Relaxed structures from a DFT study of gaseous Rh(MeCp)(CO)2; name: dicarbonyl(methylcyclopentadienyl)rhodium

They can include metastable forms and fragments. An ion may have rearranged or come apart. Learned potentials proposed many of the starting structures.

The neutral form of Rh(MeCp)(CO)2 (8 C, 7 H, 2 O and 1 Rh atoms, singlet), relaxed in ωB97X-D3(BJ):
18
pbc="F F F"
Rh -0.809 0.451 -0.683
C 0.015 -1.471 0.245
C 0.882 -0.348 0.517
C 2.336 -0.259 0.145
C 0.177 0.561 1.375
C -1.148 0.079 1.502
C -1.24 -1.195 0.819
H 0.283 -2.35 -0.341
H 2.957 -0.756 0.908
H 2.53 -0.749 -0.82
H 2.663 0.789 0.072
H 0.578 1.481 1.798
H -1.952 0.551 2.067
H -2.126 -1.826 0.771
C 0.08 1.043 -2.209
O 0.655 1.397 -3.134
C -2.439 1.103 -1.325
O -3.442 1.5 -1.705

The cation of Rh(MeCp)(CO)2 (8 C, 7 H, 2 O and 1 Rh atoms, charge +1, doublet), relaxed in ωB97X-D3(BJ):
18
pbc="F F F"
Rh -0.248 0.813 -0.694
C -0.838 -0.314 1.078
C 0.162 -1.106 0.426
C -0.006 -2.486 -0.119
C 1.331 -0.284 0.337
C 1.102 0.939 1.071
C -0.237 0.92 1.529
H -1.858 -0.635 1.289
H 0.267 -3.216 0.661
H -1.049 -2.68 -0.408
H 0.649 -2.66 -0.984
H 2.275 -0.579 -0.123
H 1.823 1.744 1.219
H -0.734 1.707 2.097
C 0.8 1.716 -2.08
O 1.443 2.252 -2.835
C -1.948 1.679 -1.134
O -2.933 2.19 -1.33

The anion of Rh(MeCp)(CO)2 (8 C, 7 H, 2 O and 1 Rh atoms, charge -1, doublet), relaxed in ωB97X-D3(BJ):
18
pbc="F F F"
Rh -0.027 1.035 -0.845
C 1.065 -0.165 1.095
C -0.14 -0.877 0.822
C -1.334 -0.98 1.73
C -0.014 -1.457 -0.474
C 1.27 -1.12 -0.99
C 1.937 -0.321 -0.019
H 1.276 0.401 2.005
H -1.221 -1.787 2.477
H -1.497 -0.036 2.275
H -2.249 -1.185 1.15
H -0.774 -2.059 -0.976
H 1.663 -1.403 -1.968
H 2.932 0.117 -0.121
C 0.48 2.123 -2.242
O 0.607 2.93 -3.073
C -1.56 1.994 -0.424
O -2.413 2.791 -0.424
